Relaxed structures from a DFT study of these cases:
- interstitial O in Rh (Fm-3m)
- a neutral Rh vacancy in Rh (Fm-3m)
- O trapped at a vacancy in Rh (Fm-3m)
- O migration by the interstitial mechanism in Rh (Fm-3m)

They can include metastable forms, forms that only their symmetry keeps from distorting, and reference structures, such as a clean host or a free molecule. Many lattices were held, and may come from another functional. Learned potentials proposed many of the starting structures, and made any amorphous part.

A supercell (1 O and 108 Rh atoms), relaxed in r2SCAN:
109
Lattice="0 -11.4166 0 -11.4166 0 0 0 0 -11.4166" pbc="T T T"
O -10.464 -10.466 -10.464
Rh -7.598 -9.508 -9.507
Rh -3.806 -9.513 -9.512
Rh -9.507 -7.599 -9.507
Rh -5.704 -7.606 -9.512
Rh -1.947 -7.568 -9.506
Rh -7.605 -5.705 -9.512
Rh -3.814 -5.7 -9.51
Rh 0 -5.708 -9.512
Rh -9.512 -3.807 -9.512
Rh -5.699 -3.815 -9.51
Rh -1.908 -3.81 -9.512
Rh -7.566 -1.948 -9.506
Rh -3.809 -1.909 -9.512
Rh -0.007 -1.917 -9.507
Rh -5.707 -0.001 -9.512
Rh -1.916 -0.008 -9.507
Rh -0.156 -9.36 -9.358
Rh -9.358 -0.157 -9.358
Rh -9.507 -9.508 -7.598
Rh -5.704 -9.513 -7.605
Rh -1.946 -9.507 -7.567
Rh -7.609 -7.61 -7.609
Rh -3.816 -7.606 -7.604
Rh -0.007 -7.568 -7.567
Rh -9.512 -5.705 -7.605
Rh -5.707 -5.708 -7.607
Rh -1.908 -5.697 -7.604
Rh -7.604 -3.817 -7.604
Rh -3.806 -3.807 -7.607
Rh 0 -3.81 -7.605
Rh -9.506 -1.948 -7.566
Rh -5.696 -1.909 -7.604
Rh -1.904 -1.905 -7.609
Rh -7.567 -0.008 -7.567
Rh -3.809 -0.001 -7.605
Rh -0.007 -0.008 -7.596
Rh -7.605 -9.513 -5.704
Rh -3.814 -9.511 -5.698
Rh 0 -9.514 -5.707
Rh -9.512 -7.606 -5.704
Rh -5.707 -7.608 -5.707
Rh -1.908 -7.606 -5.696
Rh -7.607 -5.708 -5.707
Rh -3.807 -5.707 -5.706
Rh -0.002 -5.7 -5.699
Rh -9.51 -3.815 -5.699
Rh -5.706 -3.808 -5.706
Rh -1.905 -3.807 -5.707
Rh -7.604 -1.91 -5.696
Rh -3.806 -1.906 -5.707
Rh 0 -1.909 -5.704
Rh -9.512 -0.001 -5.707
Rh -5.699 -0.004 -5.699
Rh -1.908 -0.001 -5.704
Rh -9.512 -9.513 -3.806
Rh -5.699 -9.511 -3.814
Rh -1.908 -9.513 -3.809
Rh -7.604 -7.606 -3.816
Rh -3.806 -7.607 -3.805
Rh 0 -7.606 -3.809
Rh -9.51 -5.699 -3.814
Rh -5.706 -5.707 -3.807
Rh -1.905 -5.708 -3.806
Rh -7.607 -3.807 -3.806
Rh -3.807 -3.808 -3.807
Rh -0.003 -3.815 -3.814
Rh -9.512 -1.909 -3.808
Rh -5.707 -1.906 -3.806
Rh -1.909 -1.91 -3.816
Rh -7.605 -0.001 -3.809
Rh -3.814 -0.004 -3.814
Rh 0 -0.001 -3.806
Rh -7.567 -9.507 -1.946
Rh -3.809 -9.513 -1.908
Rh -0.007 -9.508 -1.915
Rh -9.506 -7.568 -1.947
Rh -5.696 -7.605 -1.908
Rh -1.904 -7.61 -1.904
Rh -7.604 -5.697 -1.909
Rh -3.806 -5.708 -1.905
Rh 0 -5.705 -1.908
Rh -9.512 -3.81 -1.908
Rh -5.707 -3.807 -1.905
Rh -1.909 -3.817 -1.909
Rh -7.609 -1.905 -1.904
Rh -3.816 -1.91 -1.909
Rh -0.007 -1.948 -1.946
Rh -9.507 -0.008 -1.916
Rh -5.704 -0.002 -1.908
Rh -1.946 -0.009 -1.946
Rh -9.358 -9.359 -0.156
Rh -0.155 -0.156 -0.155
Rh -5.707 -9.514 0
Rh -1.916 -9.508 -0.007
Rh -7.567 -7.568 -0.007
Rh -3.809 -7.606 0
Rh -0.007 -7.598 -0.006
Rh -9.512 -5.708 0
Rh -5.699 -5.7 -0.003
Rh -1.908 -5.705 0
Rh -7.605 -3.81 0
Rh -3.814 -3.815 -0.003
Rh 0 -3.807 0
Rh -9.507 -1.917 -0.007
Rh -5.704 -1.909 0
Rh -1.946 -1.948 -0.007
Rh -7.597 -0.008 -0.007
Rh -3.806 -0.001 0

A supercell (1 O and 107 Rh atoms), relaxed in r2SCAN:
108
Lattice="0 -11.4166 0 -11.4166 0 0 0 0 -11.4166" pbc="T T T"
Rh -7.628 -11.414 -11.413
Rh -3.812 -11.399 -11.399
Rh -9.536 -9.537 -11.415
Rh -1.901 -9.496 -11.396
Rh -11.413 -7.629 -11.414
Rh -1.9 -5.709 -11.415
Rh -11.399 -3.813 -11.399
Rh -3.805 -3.805 -11.413
Rh -9.496 -1.901 -11.396
Rh -5.709 -1.9 -11.415
Rh -1.917 -1.918 -11.356
Rh -9.536 -11.415 -9.536
Rh -1.901 -11.397 -9.497
Rh -11.414 -9.537 -9.536
Rh -7.617 -9.515 -9.515
Rh -3.812 -9.509 -9.509
Rh -9.515 -7.617 -9.515
Rh -5.712 -7.609 -9.509
Rh -1.904 -7.615 -9.515
Rh -7.608 -5.712 -9.509
Rh -3.809 -5.708 -9.514
Rh 0 -5.713 -9.511
Rh -9.508 -3.813 -9.509
Rh -5.707 -3.809 -9.514
Rh -1.906 -3.809 -9.511
Rh -11.396 -1.902 -9.496
Rh -7.614 -1.905 -9.515
Rh -3.809 -1.906 -9.511
Rh -5.712 0 -9.511
Rh -11.413 -11.414 -7.628
Rh -9.515 -9.515 -7.617
Rh -5.711 -9.51 -7.608
Rh -1.904 -9.515 -7.615
Rh -7.614 -7.614 -7.614
Rh -3.804 -7.609 -7.609
Rh -0.004 -7.617 -7.617
Rh -9.509 -5.712 -7.608
Rh -5.708 -5.708 -7.61
Rh -1.906 -5.707 -7.61
Rh -7.609 -3.804 -7.609
Rh -3.805 -3.805 -7.606
Rh 0 -3.811 -7.608
Rh -9.515 -1.905 -7.615
Rh -5.706 -1.907 -7.61
Rh -1.904 -1.905 -7.614
Rh -7.617 -0.004 -7.617
Rh -3.81 -0.001 -7.608
Rh -7.608 -9.51 -5.712
Rh -3.809 -9.514 -5.707
Rh 0 -9.511 -5.712
Rh -9.509 -7.609 -5.712
Rh -5.708 -7.61 -5.708
Rh -1.906 -7.611 -5.707
Rh -7.61 -5.708 -5.708
Rh -3.806 -5.709 -5.708
Rh -0.002 -5.725 -5.725
Rh -9.514 -3.809 -5.707
Rh -5.708 -3.806 -5.708
Rh -1.897 -3.805 -5.702
Rh -11.415 -1.9 -5.709
Rh -7.61 -1.907 -5.707
Rh -3.804 -1.898 -5.702
Rh -9.511 0 -5.712
Rh -5.725 -0.002 -5.725
Rh -1.9 0.001 -5.709
Rh -11.399 -11.399 -3.813
Rh -3.804 -11.414 -3.805
Rh -9.508 -9.509 -3.813
Rh -5.707 -9.514 -3.809
Rh -1.905 -9.511 -3.809
Rh -7.609 -7.609 -3.804
Rh -3.805 -7.607 -3.805
Rh -0.001 -7.608 -3.81
Rh -9.514 -5.708 -3.809
Rh -5.708 -5.709 -3.806
Rh -1.897 -5.702 -3.805
Rh -11.413 -3.805 -3.805
Rh -7.606 -3.805 -3.805
Rh -3.808 -3.808 -3.808
Rh -9.51 -1.906 -3.809
Rh -5.702 -1.898 -3.805
Rh -1.909 -1.909 -3.816
Rh -7.608 -0.001 -3.81
Rh -9.496 -11.396 -1.901
Rh -1.917 -11.357 -1.917
Rh -11.396 -9.497 -1.901
Rh -7.615 -9.515 -1.905
Rh -3.809 -9.511 -1.906
Rh -9.514 -7.615 -1.905
Rh -5.706 -7.611 -1.907
Rh -1.904 -7.614 -1.904
Rh -11.415 -5.709 -1.9
Rh -7.61 -5.707 -1.907
Rh -3.804 -5.702 -1.897
Rh -9.511 -3.809 -1.906
Rh -5.702 -3.805 -1.897
Rh -1.909 -3.816 -1.909
Rh -11.356 -1.917 -1.917
Rh -7.614 -1.905 -1.904
Rh -3.816 -1.909 -1.909
Rh -5.709 0.001 -1.9
O -0.587 -0.587 -0.584
Rh -5.712 -9.511 0
Rh -7.617 -7.617 -0.004
Rh -3.81 -7.609 -0.001
Rh -9.511 -5.713 0
Rh -5.725 -5.725 -0.002
Rh -7.608 -3.811 -0.001
